Relaxed structures from a DFT study of O on C's site at the Si core of the basal 30° Shockley partial in SiC (P63mc)

They can include metastable forms and reference structures, such as a clean host or a free molecule. Learned potentials proposed many of the starting structures, and made any amorphous part.

The defect in the perfect supercell (C447OSi448), relaxed in r2SCAN:
896
Lattice="18.6574 -20.1532 -1.5388 18.6574 20.1532 1.5388 0 0 12.3107" pbc="T T T"
Si 17.759 -17.613 0
C 17.769 -15.729 0
Si 15.988 -15.107 0
Si 21.325 -15.103 0
C 15.992 -13.222 0
C 21.323 -13.22 0
Si 14.213 -12.592 0
Si 19.546 -12.588 0
Si 24.878 -12.592 0
C 14.215 -10.699 0
C 19.546 -10.696 0
C 24.877 -10.699 0
Si 10.659 -10.076 0
Si 15.991 -10.074 0
Si 21.323 -10.073 0
Si 26.655 -10.075 0
C 10.66 -8.188 0
C 15.991 -8.186 0
C 21.323 -8.186 0
C 26.654 -8.188 0
Si 7.103 -7.558 0
Si 12.436 -7.557 0
Si 17.768 -7.555 0
Si 23.1 -7.555 0
Si 28.432 -7.557 0
C 7.105 -5.663 0
C 12.437 -5.662 0
C 17.768 -5.661 0
C 23.1 -5.662 0
C 28.431 -5.663 0
Si 5.319 -5.047 0.008
Si 10.658 -5.04 0
Si 15.991 -5.038 0
Si 21.323 -5.038 0
Si 26.655 -5.039 0
Si 31.987 -5.042 -0.001
C 10.659 -3.15 0
C 15.991 -3.15 0
C 21.323 -3.15 0
C 26.655 -3.15 0
C 31.986 -3.15 0.001
C 5.331 -3.149 -0.004
Si 3.556 -2.524 0.005
Si 8.881 -2.522 0
Si 14.213 -2.52 0
Si 19.546 -2.519 0
Si 24.878 -2.52 0
Si 30.211 -2.521 0.001
C 3.516 -0.616 0.01
C 8.878 -0.625 0.001
C 14.213 -0.625 0
C 19.546 -0.626 0
C 24.879 -0.625 0
C 30.212 -0.625 0
C 35.567 -0.616 0.025
Si 5.324 0.003 0.005
Si 10.658 -0.002 0
Si 15.99 -0.002 0
Si 21.323 -0.002 0
Si 26.656 -0.002 0
Si 31.987 -0.001 0.001
C 18.66 -18.248 1.537
Si 20.44 -17.613 1.548
C 15.104 -15.734 1.54
C 20.435 -15.728 1.539
Si 18.657 -15.104 1.54
C 13.327 -13.225 1.539
C 18.657 -13.22 1.539
C 23.988 -13.223 1.539
Si 16.879 -12.59 1.539
Si 22.213 -12.589 1.539
C 11.55 -10.7 1.539
C 16.88 -10.697 1.539
C 22.211 -10.697 1.539
Si 13.325 -10.075 1.539
Si 18.657 -10.073 1.539
Si 23.989 -10.074 1.539
C 7.995 -8.19 1.539
C 13.326 -8.187 1.539
C 18.657 -8.186 1.539
C 23.988 -8.186 1.539
C 29.319 -8.189 1.539
Si 9.77 -7.558 1.539
Si 15.102 -7.556 1.539
Si 20.434 -7.555 1.539
Si 25.766 -7.556 1.539
C 9.771 -5.663 1.539
C 15.102 -5.662 1.539
C 20.434 -5.661 1.539
C 25.766 -5.662 1.539
C 31.096 -5.663 1.539
Si 7.991 -5.042 1.539
Si 13.324 -5.039 1.539
Si 18.657 -5.038 1.539
Si 23.989 -5.038 1.539
Si 29.321 -5.04 1.539
C 13.325 -3.15 1.539
C 18.657 -3.15 1.539
C 23.989 -3.15 1.539
C 29.32 -3.15 1.539
C 7.992 -3.15 1.539
Si 6.211 -2.525 1.539
Si 11.547 -2.52 1.539
Si 16.879 -2.519 1.539
Si 22.212 -2.519 1.539
Si 27.544 -2.52 1.539
Si 32.878 -2.523 1.539
C 6.209 -0.624 1.539
C 11.546 -0.625 1.539
C 16.879 -0.626 1.539
C 22.212 -0.626 1.539
C 27.545 -0.625 1.539
C 32.88 -0.622 1.539
O 0.888 -0.322 1.539
Si 2.701 0.048 1.539
Si 7.992 -0.002 1.539
Si 13.324 -0.002 1.539
Si 18.657 -0.002 1.539
Si 23.99 -0.002 1.539
Si 29.322 -0.001 1.539
Si 34.644 0.013 1.539
C 2.662 1.905 1.539
C 7.992 1.888 1.539
C 13.324 1.886 1.539
C 18.657 1.885 1.539
C 23.99 1.886 1.539
C 29.321 1.888 1.539
C 34.649 1.899 1.539
Si 4.452 2.534 1.539
Si 9.772 2.519 1.539
Si 15.102 2.517 1.539
Si 20.434 2.517 1.539
Si 25.766 2.518 1.539
Si 31.096 2.521 1.539
C 4.441 4.422 1.539
C 9.771 4.413 1.539
C 15.102 4.411 1.539
C 20.434 4.409 1.539
C 25.766 4.411 1.539
C 31.097 4.415 1.539
Si 7.997 5.04 1.539
Si 13.326 5.035 1.539
Si 18.657 5.034 1.539
Si 23.988 5.035 1.539
Si 29.318 5.038 1.539
C 7.995 6.927 1.539
C 13.325 6.923 1.538
C 18.657 6.92 1.539
C 23.989 6.922 1.539
C 29.319 6.926 1.539
Si 11.55 7.557 1.539
Si 16.88 7.553 1.539
Si 22.211 7.552 1.539
Si 27.541 7.557 1.539
C 16.879 9.444 1.539
C 22.212 9.444 1.538
C 11.549 9.45 1.539
C 27.542 9.451 1.539
Si 13.327 10.074 1.539
Si 18.658 10.07 1.538
Si 23.987 10.072 1.538
C 13.326 11.962 1.539
C 18.657 11.953 1.538
C 23.988 11.958 1.538
Si 15.106 12.59 1.54
Si 20.439 12.579 1.531
C 15.101 14.488 1.538
C 20.452 14.452 1.509
C 18.622 17.007 1.476
Si 16.885 17.629 1.533
Si 18.64 -20.105 1.572
Si 18.688 15.108 1.59
Si 17.765 -17.62 3.086
C 17.77 -15.731 3.078
Si 15.99 -15.109 3.079
Si 21.325 -15.106 3.08
C 15.992 -13.223 3.078
C 21.323 -13.221 3.078
Si 14.214 -12.593 3.078
Si 19.546 -12.589 3.079
Si 24.878 -12.592 3.078
C 14.215 -10.699 3.078
C 19.546 -10.697 3.078
C 24.877 -10.699 3.078
Si 10.66 -10.077 3.078
Si 15.991 -10.074 3.078
Si 21.323 -10.073 3.078
Si 26.655 -10.076 3.078
C 10.66 -8.188 3.078
C 15.991 -8.187 3.078
C 21.323 -8.186 3.078
C 26.654 -8.188 3.078
Si 7.103 -7.559 3.077
Si 12.436 -7.557 3.078
Si 17.768 -7.555 3.078
Si 23.1 -7.555 3.078
Si 28.432 -7.557 3.078
C 7.105 -5.663 3.078
C 12.437 -5.662 3.078
C 17.768 -5.662 3.078
C 23.1 -5.662 3.078
C 28.431 -5.663 3.078
Si 5.319 -5.047 3.07
Si 10.658 -5.04 3.078
Si 15.991 -5.038 3.078
Si 21.323 -5.038 3.078
Si 26.655 -5.039 3.078
Si 31.987 -5.042 3.079
C 10.659 -3.15 3.078
C 15.991 -3.15 3.078
C 21.323 -3.15 3.078
C 26.655 -3.15 3.078
C 31.986 -3.15 3.077
C 5.331 -3.149 3.082
Si 3.556 -2.524 3.072
Si 8.881 -2.522 3.077
Si 14.213 -2.52 3.078
Si 19.546 -2.519 3.078
Si 24.878 -2.52 3.078
Si 30.211 -2.521 3.077
C 3.516 -0.616 3.067
C 8.878 -0.625 3.077
C 14.213 -0.625 3.078
C 19.546 -0.626 3.078
C 24.879 -0.625 3.078
C 30.212 -0.625 3.078
C 35.567 -0.616 3.053
Si 5.324 0.003 3.072
Si 10.658 -0.002 3.078
Si 15.99 -0.002 3.078
Si 21.323 -0.002 3.078
Si 26.656 -0.002 3.078
Si 31.987 -0.001 3.077
C 5.326 1.892 3.077
C 10.658 1.887 3.078
C 15.99 1.886 3.078
C 21.323 1.885 3.078
C 26.655 1.887 3.078
C 31.986 1.889 3.078
Si 7.108 2.521 3.078
Si 12.437 2.518 3.078
Si 17.768 2.517 3.078
Si 23.1 2.517 3.078
Si 28.431 2.519 3.078
Si 33.758 2.527 3.079
C 7.106 4.415 3.078
C 12.436 4.412 3.078
C 17.768 4.41 3.078
C 23.1 4.41 3.078
C 28.432 4.413 3.078
Si 5.333 5.045 3.079
Si 10.661 5.037 3.078
Si 15.991 5.035 3.078
Si 21.323 5.034 3.078
Si 26.654 5.037 3.078
Si 31.982 5.041 3.078
C 10.66 6.925 3.078
C 15.991 6.921 3.078
C 21.323 6.92 3.078
C 26.654 6.924 3.078
Si 8.886 7.559 3.078
Si 14.214 7.553 3.078
Si 19.546 7.552 3.078
Si 24.876 7.555 3.078
Si 30.206 7.559 3.078
C 14.211 9.444 3.078
C 19.546 9.443 3.078
C 24.877 9.448 3.078
C 8.884 9.453 3.078
Si 10.662 10.076 3.078
Si 15.989 10.066 3.078
Si 21.323 10.07 3.078
Si 26.651 10.075 3.078
C 15.985 11.946 3.078
C 21.324 11.952 3.078
Si 12.44 12.594 3.078
Si 17.762 12.579 3.078
Si 23.098 12.595 3.078
C 17.735 14.453 3.078
C 23.092 14.479 3.078
Si 15.992 15.101 3.078
Si 21.262 15.108 3.078
C 15.999 17.005 3.078
Si 19.546 16.968 3.078
C 21.395 17.006 3.078
Si 18.656 -20.15 4.615
C 18.66 -18.261 4.615
Si 20.436 -17.625 4.62
C 15.105 -15.738 4.617
C 20.435 -15.733 4.617
Si 18.659 -15.107 4.618
C 13.327 -13.226 4.617
C 18.658 -13.222 4.617
C 23.988 -13.223 4.617
Si 16.88 -12.591 4.617
Si 22.213 -12.59 4.617
C 11.55 -10.701 4.617
C 16.88 -10.698 4.617
C 22.211 -10.697 4.617
Si 13.325 -10.075 4.617
Si 18.657 -10.073 4.617
Si 23.989 -10.074 4.617
C 7.996 -8.19 4.616
C 13.326 -8.188 4.617
C 18.657 -8.186 4.617
C 23.988 -8.186 4.617
C 29.319 -8.189 4.617
Si 9.77 -7.558 4.617
Si 15.102 -7.556 4.617
Si 20.434 -7.555 4.617
Si 25.766 -7.556 4.617
C 9.771 -5.663 4.617
C 15.102 -5.662 4.617
C 20.434 -5.661 4.617
C 25.766 -5.662 4.617
C 31.095 -5.663 4.617
Si 7.992 -5.041 4.615
Si 13.325 -5.039 4.617
Si 18.657 -5.038 4.617
Si 23.989 -5.038 4.617
Si 29.321 -5.04 4.617
C 13.325 -3.15 4.617
C 18.657 -3.15 4.617
C 23.989 -3.15 4.617
C 29.321 -3.15 4.616
C 7.995 -3.15 4.618
Si 6.216 -2.526 4.616
Si 11.547 -2.52 4.617
Si 16.879 -2.519 4.617
Si 22.212 -2.519 4.617
Si 27.544 -2.52 4.617
Si 32.875 -2.526 4.617
C 0.897 -0.616 4.584
C 6.205 -0.625 4.612
C 11.546 -0.625 4.616
C 16.879 -0.626 4.617
C 22.212 -0.626 4.617
C 27.546 -0.625 4.617
C 32.885 -0.625 4.61
Si 2.668 0.014 4.623
Si 7.989 -0.001 4.614
Si 13.324 -0.002 4.617
Si 18.657 -0.002 4.617
Si 23.99 -0.002 4.617
Si 29.322 -0.002 4.617
Si 34.659 0.003 4.617
C 2.666 1.9 4.619
C 7.992 1.888 4.616
C 13.324 1.886 4.617
C 18.657 1.885 4.617
C 23.99 1.886 4.617
C 29.321 1.887 4.617
C 34.653 1.892 4.615
Si 4.446 2.528 4.619
Si 9.771 2.519 4.617
Si 15.102 2.517 4.617
Si 20.434 2.517 4.617
Si 25.766 2.517 4.617
Si 31.096 2.52 4.617
C 4.443 4.42 4.617
C 9.771 4.413 4.617
C 15.102 4.411 4.617
C 20.434 4.409 4.617
C 25.766 4.411 4.617
C 31.097 4.414 4.617
Si 7.997 5.04 4.617
Si 13.326 5.035 4.617
Si 18.657 5.034 4.617
Si 23.988 5.035 4.617
Si 29.318 5.038 4.617
C 7.996 6.927 4.617
C 13.325 6.923 4.617
C 18.657 6.92 4.617
C 23.989 6.922 4.617
C 29.319 6.926 4.617
Si 11.55 7.557 4.617
Si 16.88 7.553 4.617
Si 22.211 7.552 4.617
Si 27.541 7.557 4.617
C 16.88 9.444 4.617
C 22.212 9.444 4.617
C 11.549 9.451 4.617
C 27.542 9.451 4.616
Si 13.327 10.074 4.617
Si 18.658 10.07 4.617
Si 23.987 10.072 4.617
C 13.326 11.962 4.617
C 18.657 11.953 4.617
C 23.988 11.958 4.618
Si 15.106 12.59 4.616
Si 20.439 12.579 4.624
C 15.101 14.488 4.618
C 20.452 14.452 4.646
Si 18.688 15.108 4.565
Si 16.885 17.629 4.622
C 18.623 17.007 4.679
C 17.774 14.479 6.149
Si 17.769 -17.63 6.155
C 17.77 -15.736 6.155
Si 15.992 -15.112 6.155
Si 21.325 -15.108 6.155
C 15.992 -13.224 6.155
C 21.323 -13.222 6.155
Si 14.214 -12.593 6.156
Si 19.547 -12.59 6.155
Si 24.878 -12.592 6.155
C 14.215 -10.7 6.155
C 19.546 -10.697 6.155
C 24.877 -10.699 6.155
Si 10.66 -10.077 6.155
Si 15.991 -10.074 6.155
Si 21.323 -10.073 6.155
Si 26.655 -10.075 6.155
C 10.661 -8.189 6.155
C 15.991 -8.187 6.155
C 21.323 -8.186 6.155
C 26.654 -8.188 6.155
Si 7.106 -7.559 6.155
Si 12.436 -7.557 6.155
Si 17.768 -7.555 6.155
Si 23.1 -7.555 6.155
Si 28.432 -7.557 6.156
C 7.108 -5.664 6.156
C 12.437 -5.662 6.155
C 17.768 -5.662 6.155
C 23.1 -5.662 6.155
C 28.431 -5.662 6.156
Si 5.33 -5.043 6.154
Si 10.659 -5.04 6.155
Si 15.991 -5.038 6.155
Si 21.323 -5.038 6.155
Si 26.655 -5.039 6.156
Si 31.989 -5.041 6.155
C 5.329 -3.15 6.156
C 10.659 -3.15 6.156
C 15.991 -3.15 6.155
C 21.323 -3.15 6.155
C 26.655 -3.15 6.155
C 31.985 -3.15 6.156
Si 3.551 -2.524 6.153
Si 8.881 -2.521 6.155
Si 14.213 -2.52 6.155
Si 19.546 -2.519 6.155
Si 24.878 -2.52 6.155
Si 30.21 -2.521 6.156
C 3.55 -0.622 6.153
C 8.877 -0.625 6.154
C 14.212 -0.625 6.156
C 19.546 -0.626 6.155
C 24.879 -0.625 6.156
C 30.214 -0.625 6.154
C 35.544 -0.624 6.152
Si 5.328 0 6.156
Si 10.657 -0.002 6.155
Si 15.99 -0.002 6.155
Si 21.323 -0.002 6.155
Si 26.657 -0.002 6.156
Si 31.991 -0.002 6.154
C 5.329 1.89 6.155
C 10.658 1.887 6.155
C 15.99 1.886 6.155
C 21.323 1.885 6.155
C 26.656 1.886 6.155
C 31.988 1.888 6.155
Si 7.108 2.521 6.156
Si 12.436 2.518 6.155
Si 17.768 2.517 6.155
Si 23.1 2.517 6.155
Si 28.432 2.518 6.156
Si 33.761 2.521 6.157
C 7.107 4.415 6.155
C 12.436 4.412 6.156
C 17.768 4.41 6.155
C 23.1 4.41 6.155
C 28.432 4.413 6.156
Si 5.333 5.043 6.156
Si 10.661 5.037 6.156
Si 15.991 5.035 6.156
Si 21.323 5.034 6.155
Si 26.654 5.036 6.155
Si 31.983 5.039 6.156
C 10.661 6.926 6.156
C 15.991 6.922 6.156
C 21.323 6.92 6.156
C 26.654 6.924 6.155
Si 8.886 7.559 6.156
Si 14.215 7.555 6.155
Si 19.546 7.552 6.156
Si 24.876 7.555 6.156
Si 30.206 7.558 6.155
C 14.214 9.449 6.155
C 19.546 9.444 6.156
C 24.877 9.448 6.156
C 8.884 9.453 6.156
Si 10.663 10.076 6.156
Si 15.993 10.073 6.155
Si 21.325 10.065 6.159
Si 26.652 10.075 6.155
C 21.327 11.945 6.161
C 15.992 11.959 6.155
Si 12.44 12.595 6.155
Si 17.771 12.596 6.155
Si 23.098 12.59 6.155
C 23.102 14.487 6.158
Si 16.006 15.106 6.151
Si 21.323 15.101 6.157
C 15.99 17.004 6.156
C 21.32 17.005 6.151
Si 19.54 17.629 6.156
Si 18.656 -20.15 7.696
C 18.66 -18.261 7.695
Si 20.436 -17.625 7.691
C 15.105 -15.738 7.694
C 20.435 -15.733 7.694
Si 18.659 -15.107 7.692
C 13.327 -13.226 7.694
C 18.658 -13.222 7.694
C 23.988 -13.223 7.694
Si 16.88 -12.591 7.694
Si 22.213 -12.59 7.694
C 11.55 -10.701 7.694
C 16.88 -10.698 7.694
C 22.211 -10.697 7.694
Si 13.325 -10.075 7.694
Si 18.657 -10.073 7.694
Si 23.989 -10.074 7.694
C 7.996 -8.19 7.694
C 13.326 -8.188 7.694
C 18.657 -8.186 7.694
C 23.988 -8.187 7.694
C 29.32 -8.188 7.694
Si 9.771 -7.558 7.694
Si 15.102 -7.556 7.694
Si 20.434 -7.555 7.694
Si 25.766 -7.556 7.694
C 9.773 -5.663 7.694
C 15.102 -5.662 7.694
C 20.434 -5.661 7.694
C 25.765 -5.662 7.694
C 31.097 -5.662 7.694
Si 7.995 -5.041 7.694
Si 13.325 -5.039 7.694
Si 18.657 -5.038 7.694
Si 23.989 -5.038 7.694
Si 29.322 -5.04 7.694
C 7.994 -3.15 7.694
C 13.325 -3.15 7.694
C 18.657 -3.15 7.694
C 23.989 -3.15 7.694
C 29.32 -3.15 7.694
Si 6.215 -2.522 7.694
Si 11.547 -2.52 7.694
Si 16.879 -2.519 7.694
Si 22.212 -2.519 7.694
Si 27.544 -2.52 7.694
Si 32.877 -2.523 7.694
C 0.891 -0.625 7.694
C 6.214 -0.624 7.694
C 11.545 -0.625 7.694
C 16.879 -0.626 7.694
C 22.212 -0.626 7.694
C 27.547 -0.625 7.694
C 32.879 -0.625 7.694
Si 2.666 0.001 7.694
Si 7.992 -0.001 7.694
Si 13.323 -0.002 7.694
Si 18.657 -0.002 7.694
Si 23.99 -0.002 7.694
Si 29.325 -0.002 7.694
Si 34.653 -0.002 7.694
C 2.665 1.892 7.694
C 7.994 1.888 7.694
C 13.324 1.886 7.694
C 18.657 1.885 7.694
C 23.99 1.886 7.694
C 29.322 1.887 7.694
C 34.653 1.889 7.694
Si 4.443 2.523 7.694
Si 9.772 2.519 7.694
Si 15.102 2.517 7.694
Si 20.434 2.516 7.694
Si 25.766 2.517 7.694
Si 31.097 2.519 7.694
C 4.442 4.418 7.694
C 9.771 4.413 7.694
C 15.102 4.411 7.694
C 20.434 4.409 7.694
C 25.767 4.411 7.694
C 31.098 4.414 7.694
Si 7.997 5.04 7.694
Si 13.326 5.036 7.694
Si 18.657 5.034 7.694
Si 23.989 5.035 7.694
Si 29.319 5.037 7.694
C 7.996 6.928 7.694
C 13.326 6.924 7.695
C 18.657 6.921 7.694
C 23.99 6.921 7.694
C 29.32 6.926 7.694
Si 11.55 7.557 7.694
Si 16.881 7.555 7.694
Si 22.212 7.551 7.695
Si 27.541 7.557 7.694
C 16.881 9.448 7.694
C 22.214 9.442 7.697
C 11.55 9.451 7.694
C 27.543 9.451 7.694
Si 13.329 10.075 7.694
Si 18.659 10.072 7.694
Si 23.988 10.072 7.695
C 13.328 11.964 7.694
C 18.659 11.958 7.695
C 23.989 11.961 7.695
Si 15.108 12.595 7.693
Si 20.436 12.589 7.693
C 15.106 14.491 7.693
C 20.436 14.487 7.697
Si 18.657 15.105 7.683
C 18.662 17.005 7.697
Si 16.885 17.627 7.691
Si 17.765 -17.62 9.224
C 17.77 -15.731 9.233
Si 15.99 -15.109 9.232
Si 21.325 -15.106 9.23
C 15.992 -13.223 9.233
C 21.323 -13.221 9.233
Si 14.214 -12.593 9.233
Si 19.546 -12.589 9.232
Si 24.878 -12.592 9.233
C 14.215 -10.699 9.233
C 19.546 -10.697 9.233
C 24.877 -10.699 9.233
Si 10.66 -10.077 9.233
Si 15.991 -10.074 9.233
Si 21.323 -10.073 9.233
Si 26.655 -10.075 9.233
C 10.661 -8.188 9.233
C 15.991 -8.187 9.233
C 21.323 -8.186 9.233
C 26.654 -8.188 9.233
Si 7.106 -7.559 9.233
Si 12.436 -7.557 9.233
Si 17.768 -7.555 9.233
Si 23.1 -7.555 9.233
Si 28.432 -7.557 9.233
C 7.108 -5.664 9.232
C 12.437 -5.662 9.233
C 17.768 -5.662 9.233
C 23.1 -5.662 9.233
C 28.431 -5.662 9.233
Si 5.33 -5.043 9.234
Si 10.659 -5.04 9.233
Si 15.991 -5.038 9.233
Si 21.323 -5.038 9.233
Si 26.655 -5.039 9.233
Si 31.989 -5.041 9.234
C 5.329 -3.15 9.233
C 10.659 -3.15 9.233
C 15.991 -3.15 9.233
C 21.323 -3.15 9.233
C 26.655 -3.15 9.233
C 31.985 -3.15 9.233
Si 3.551 -2.524 9.235
Si 8.882 -2.521 9.233
Si 14.213 -2.52 9.233
Si 19.546 -2.519 9.233
Si 24.878 -2.52 9.233
Si 30.21 -2.521 9.233
C 3.55 -0.622 9.235
C 8.877 -0.625 9.234
C 14.212 -0.625 9.233
C 19.546 -0.626 9.233
C 24.879 -0.625 9.233
C 30.214 -0.625 9.235
C 35.544 -0.624 9.237
Si 5.328 0 9.232
Si 10.657 -0.002 9.234
Si 15.99 -0.002 9.233
Si 21.323 -0.002 9.233
Si 26.657 -0.002 9.233
Si 31.991 -0.002 9.235
C 5.329 1.89 9.233
C 10.658 1.887 9.233
C 15.99 1.886 9.233
C 21.323 1.885 9.233
C 26.656 1.886 9.233
C 31.988 1.888 9.234
Si 7.108 2.521 9.233
Si 12.436 2.518 9.233
Si 17.768 2.517 9.233
Si 23.1 2.517 9.233
Si 28.432 2.518 9.233
Si 33.761 2.521 9.232
C 7.107 4.415 9.233
C 12.436 4.412 9.233
C 17.768 4.41 9.233
C 23.1 4.41 9.233
C 28.432 4.413 9.233
Si 5.333 5.043 9.232
Si 10.661 5.038 9.233
Si 15.991 5.035 9.233
Si 21.322 5.033 9.233
Si 26.654 5.036 9.233
Si 31.983 5.039 9.233
C 10.661 6.926 9.233
C 15.991 6.923 9.233
C 21.323 6.919 9.233
C 26.655 6.924 9.233
Si 8.886 7.559 9.233
Si 14.216 7.556 9.233
Si 19.546 7.553 9.233
Si 24.877 7.555 9.233
Si 30.206 7.558 9.233
C 19.547 9.445 9.233
C 24.878 9.448 9.233
C 8.885 9.453 9.233
C 14.215 9.45 9.233
Si 10.663 10.076 9.233
Si 15.994 10.075 9.233
Si 21.324 10.071 9.233
Si 26.653 10.075 9.233
C 15.994 11.963 9.233
C 21.324 11.959 9.233
Si 12.441 12.596 9.233
Si 17.773 12.594 9.233
Si 23.099 12.592 9.233
C 17.773 14.491 9.233
C 23.1 14.488 9.233
Si 15.997 15.11 9.233
Si 21.32 15.109 9.233
C 15.996 17.004 9.233
C 21.325 17.003 9.233
Si 19.547 17.622 9.233
Si 18.64 -20.105 10.738
C 18.66 -18.248 10.774
Si 20.44 -17.613 10.763
C 15.104 -15.734 10.771
C 20.435 -15.728 10.772
Si 18.657 -15.104 10.771
C 13.327 -13.225 10.772
C 18.657 -13.22 10.772
C 23.988 -13.223 10.772
Si 16.879 -12.59 10.772
Si 22.213 -12.589 10.771
C 11.55 -10.7 10.772
C 16.88 -10.697 10.772
C 22.211 -10.697 10.772
Si 13.325 -10.075 10.772
Si 18.657 -10.073 10.772
Si 23.989 -10.074 10.772
C 7.996 -8.19 10.772
C 13.326 -8.187 10.772
C 18.657 -8.186 10.772
C 23.988 -8.186 10.772
C 29.319 -8.189 10.772
Si 9.77 -7.558 10.772
Si 15.102 -7.556 10.772
Si 20.434 -7.555 10.772
Si 25.766 -7.556 10.772
C 9.771 -5.663 10.772
C 15.102 -5.662 10.772
C 20.434 -5.661 10.772
C 25.766 -5.662 10.772
C 31.096 -5.663 10.771
Si 7.992 -5.041 10.773
Si 13.325 -5.039 10.772
Si 18.657 -5.038 10.772
Si 23.989 -5.038 10.772
Si 29.321 -5.04 10.772
C 13.325 -3.15 10.772
C 18.657 -3.15 10.772
C 23.989 -3.15 10.772
C 29.321 -3.15 10.772
C 7.995 -3.15 10.771
Si 6.216 -2.526 10.772
Si 11.547 -2.52 10.772
Si 16.879 -2.519 10.772
Si 22.212 -2.519 10.772
Si 27.544 -2.52 10.772
Si 32.875 -2.526 10.772
C 0.897 -0.616 10.805
C 6.205 -0.625 10.776
C 11.546 -0.625 10.772
C 16.879 -0.626 10.772
C 22.212 -0.626 10.772
C 27.546 -0.625 10.772
C 32.885 -0.625 10.778
Si 2.668 0.014 10.765
Si 7.989 -0.001 10.774
Si 13.324 -0.002 10.772
Si 18.657 -0.002 10.772
Si 23.99 -0.002 10.772
Si 29.322 -0.002 10.772
Si 34.659 0.003 10.772
C 2.666 1.9 10.77
C 7.992 1.888 10.772
C 13.324 1.886 10.772
C 18.657 1.885 10.772
C 23.99 1.886 10.772
C 29.321 1.887 10.772
C 34.653 1.892 10.774
Si 4.446 2.527 10.769
Si 9.771 2.519 10.772
Si 15.102 2.517 10.772
Si 20.434 2.516 10.772
Si 25.766 2.517 10.772
Si 31.096 2.52 10.772
C 4.443 4.42 10.772
C 9.771 4.413 10.772
C 15.102 4.411 10.772
C 20.434 4.409 10.772
C 25.767 4.411 10.772
C 31.097 4.414 10.772
Si 7.997 5.04 10.771
Si 13.326 5.036 10.772
Si 18.657 5.034 10.772
Si 23.989 5.035 10.772
Si 29.319 5.038 10.772
C 7.995 6.927 10.772
C 13.326 6.924 10.772
C 18.657 6.921 10.771
C 23.99 6.921 10.772
C 29.32 6.926 10.772
Si 11.55 7.557 10.772
Si 16.881 7.555 10.772
Si 22.212 7.551 10.771
Si 27.541 7.557 10.772
C 16.881 9.448 10.772
C 22.214 9.442 10.769
C 11.55 9.451 10.772
C 27.542 9.451 10.772
Si 13.329 10.075 10.772
Si 18.659 10.072 10.772
Si 23.988 10.072 10.771
C 13.328 11.964 10.772
C 18.659 11.958 10.771
C 23.989 11.961 10.771
Si 15.108 12.595 10.773
Si 20.436 12.589 10.773
C 15.106 14.491 10.773
C 20.436 14.487 10.769
Si 18.657 15.105 10.783
C 18.662 17.005 10.769
Si 16.885 17.627 10.776
C 5.326 1.892 12.311
C 10.658 1.887 12.311
C 15.99 1.886 12.311
C 21.323 1.885 12.311
C 26.656 1.886 12.311
C 31.986 1.889 12.311
Si 7.108 2.521 12.31
Si 12.437 2.518 12.311
Si 17.768 2.517 12.311
Si 23.1 2.517 12.311
Si 28.431 2.519 12.311
Si 33.758 2.527 12.309
C 7.106 4.415 12.311
C 12.436 4.412 12.311
C 17.768 4.41 12.311
C 23.1 4.41 12.311
C 28.432 4.413 12.311
Si 5.333 5.045 12.309
Si 10.661 5.037 12.311
Si 15.991 5.035 12.311
Si 21.323 5.034 12.311
Si 26.654 5.036 12.311
Si 31.982 5.041 12.311
C 10.66 6.926 12.311
C 15.991 6.922 12.31
C 21.323 6.92 12.31
C 26.654 6.924 12.311
Si 8.886 7.559 12.311
Si 14.215 7.555 12.311
Si 19.546 7.552 12.31
Si 24.876 7.555 12.31
Si 30.206 7.559 12.311
C 14.214 9.449 12.311
C 19.546 9.444 12.31
C 24.877 9.448 12.31
C 8.884 9.453 12.311
Si 10.663 10.076 12.311
Si 15.993 10.073 12.311
Si 21.325 10.065 12.307
Si 26.652 10.075 12.311
C 21.327 11.945 12.305
C 15.992 11.959 12.311
Si 12.44 12.595 12.311
Si 17.771 12.596 12.311
Si 23.098 12.59 12.311
C 17.774 14.479 12.317
C 23.102 14.487 12.308
Si 16.006 15.106 12.315
Si 21.323 15.101 12.309
C 15.99 17.004 12.311
C 21.32 17.005 12.315
Si 19.54 17.629 12.31
